Relaxed structures from a DFT study of the aqueous cleavage of the Si-N bond of Si(OSiH3)(NH2)2-NHSiH3 (a cluster model of silicon oxynitride) by water; 3 further explicit waters

They can include metastable forms and fragments. Learned potentials proposed many of the starting structures.

The reactants' complex (19 H, 3 N, 5 O and 3 Si atoms, singlet), relaxed in B3LYP-D4 in a continuum of water:
30
pbc="F F F"
N -0.66 1.499 -0.342
Si -0.849 -0.197 -0.606
N -1.484 -0.817 0.872
O -1.804 -0.523 -1.91
Si -2.839 0.029 -3.056
N 0.619 -0.964 -1.017
Si 0.996 -1.794 -2.486
O 0.638 1.951 3.546
O 2.605 -0.658 1.306
O 0.452 -0.794 2.971
O 1.769 2.014 1.054
H -1.37 1.96 0.23
H -0.495 2.07 -1.172
H -1.701 -1.815 0.878
H -2.276 -0.315 1.28
H -2.629 -0.755 -4.295
H -4.24 -0.142 -2.597
H -2.587 1.466 -3.328
H 1.372 -0.924 -0.324
H 0.156 -3.003 -2.697
H 0.819 -0.93 -3.683
H 2.417 -2.215 -2.409
H 1.099 2.074 2.676
H 1.292 2.197 4.217
H 3.434 -0.938 1.722
H 1.895 -0.802 1.985
H -0.235 -0.789 2.254
H 0.479 0.138 3.287
H 0.928 1.844 0.553
H 2.2 1.132 1.093

The products' complex (19 H, 3 N, 5 O and 3 Si atoms, singlet), relaxed in B3LYP-D4 in a continuum of water:
30
pbc="F F F"
N 1.149 -0.342 1.586
Si -0.259 0.905 0.893
N -1.517 2.289 0.232
O 0.673 1.135 -0.468
Si 1.889 1.992 -1.142
N 0.286 -2.27 -0.644
Si 0.986 -1.772 -2.14
O 0.007 1.949 2.177
O -1.488 -2.266 2.526
O -1.367 -0.243 0.863
O -2.958 -0.437 -1.227
H 1.197 -1.145 0.94
H 2.09 0.056 1.653
H -1.093 3.214 0.11
H -1.912 2.016 -0.671
H 1.872 1.778 -2.607
H 1.716 3.441 -0.86
H 3.201 1.559 -0.598
H -2.361 -0.558 -1.98
H 1.329 -2.992 -2.916
H 2.243 -1.001 -1.945
H 0.071 -0.921 -2.946
H 0.619 1.669 2.87
H -2.307 2.409 0.872
H -0.448 -1.698 -0.212
H 0.92 -0.728 2.506
H 0.095 -3.262 -0.511
H -1.421 -1.492 1.882
H -0.863 -2.922 2.186
H -2.348 -0.363 -0.43

An intermediate (19 H, 3 N, 5 O and 3 Si atoms, singlet), relaxed in B3LYP-D4 in a continuum of water:
30
pbc="F F F"
N -0.73 1.882 -0.314
Si -0.565 0.171 0.028
N -1.176 -0.122 -1.943
O -0.09 0.409 1.678
Si 1.334 0.445 2.467
N -1.856 -0.887 0.501
Si -2.135 -1.405 2.123
O 1.499 2.695 -1.797
O 2.065 0.206 -2.778
O 0.901 -0.534 -0.406
O 1.168 -3.149 0.402
H -0.795 2.478 0.51
H 0.734 2.433 -1.205
H -0.599 0.393 -2.614
H -1.113 -1.109 -2.207
H 2.305 1.374 1.828
H 1.082 0.926 3.851
H 1.969 -0.895 2.56
H 0.803 -3.158 1.299
H -2.534 -0.319 3.056
H -0.99 -2.128 2.736
H -3.273 -2.366 2.064
H 2.202 2.973 -1.191
H -2.146 0.164 -2.11
H 1.907 1.151 -2.527
H -1.425 2.187 -0.994
H -2.473 -1.292 -0.199
H 1.254 -0.396 -1.315
H 1.593 0.082 -3.616
H 1.084 -2.208 0.115

An intermediate (19 H, 3 N, 5 O and 3 Si atoms, singlet), relaxed in B3LYP-D4 in a continuum of water:
30
pbc="F F F"
N -1.49 -1.455 1.782
Si -0.536 -1.147 0.076
N -1.079 -2.669 -0.473
O -1.464 0.205 -0.207
Si -1.749 1.773 0.175
N 0.408 -0.845 -1.649
Si -0.513 -0.062 -2.968
O 0.874 1.174 2.868
O 2.447 2.617 1.052
O 2.468 0.49 -0.443
O 0.841 -0.871 0.945
H -1.364 -0.673 2.431
H -2.5 -1.573 1.659
H -1.682 -3.285 0.065
H -0.861 -3.063 -1.382
H -0.52 2.587 0.018
H -2.796 2.284 -0.741
H -2.231 1.882 1.575
H 0.822 -1.728 -1.971
H 0.223 -0.293 -4.233
H -0.578 1.386 -2.689
H -1.858 -0.665 -3.057
H 0.801 0.379 2.298
H -1.151 -2.288 2.275
H 3.347 2.786 1.368
H 1.251 -0.253 -1.39
H 2.524 1.797 0.447
H 3.342 0.101 -0.588
H 1.595 -0.367 0.436
H 1.43 1.775 2.321

An intermediate (19 H, 3 N, 5 O and 3 Si atoms, singlet), relaxed in B3LYP-D4 in a continuum of water:
30
pbc="F F F"
N 0.667 -0.152 -2.412
Si -0.098 -0.509 -0.61
N -0.623 -2.042 -1.168
O -1.143 0.787 -0.81
Si -1.167 2.418 -0.665
N -1.078 -0.897 1.168
Si -2.84 -0.585 1.209
O 0.99 0.986 2.499
O 2.444 -2.171 1.461
O 3.017 1.547 -0.811
O 1.28 -0.181 0.15
H 1.137 0.758 -2.435
H 1.38 -0.841 -2.67
H -1.071 -2.742 -0.586
H -0.389 -2.414 -2.083
H -0.197 3.039 -1.604
H -2.533 2.892 -0.989
H -0.819 2.834 0.717
H -0.603 -0.291 1.854
H -3.423 -1.325 2.354
H -3.448 -1.06 -0.049
H -3.038 0.864 1.403
H 1.154 0.6 1.586
H -0.03 -0.146 -3.163
H 2 -1.42 0.967
H -0.852 -1.851 1.472
H 2.445 -1.887 2.386
H 3.808 1.046 -1.056
H 2.376 0.862 -0.448
H 0.656 1.88 2.332

A reactant or product on its own (8 H, 2 N, 2 O and 2 Si atoms, singlet), relaxed in B3LYP-D4 in a continuum of water:
14
pbc="F F F"
N 0.724 0.107 1.628
Si -0.572 0.125 0.525
N -0.948 1.754 0.217
O -1.983 -0.631 0.955
O -0.111 -0.798 -0.753
Si 1.092 -1.103 -1.828
H 1.263 -0.742 1.788
H 0.705 0.691 2.461
H -1.824 2.013 -0.232
H -0.217 2.435 0.027
H -2.483 -0.242 1.688
H 0.589 -2.088 -2.815
H 2.276 -1.665 -1.131
H 1.488 0.143 -2.53
